Relaxed structures: YZn3PAs2

In YZn3PAs2, every Y atom was replaced by La or Lu. Each began in the structure of YZn3PAs2, and the atoms and the lattice relaxed within its symmetry.

LaZn3PAs2 (P-6m2), held on the lattice of YZn3PAs2, relaxed in LDA (VASP):
{"group": "P-6m2", "cell": {"a": 4.392, "c": 10.294}, "sites": [["As", "2i", "2/3", "1/3", 0.2824], ["La", "1e", "2/3", "1/3", 0], ["P", "1a", 0, 0, 0], ["Zn", "1f", "2/3", "1/3", 0.5], ["Zn", "2g", 0, 0, 0.2347]]}
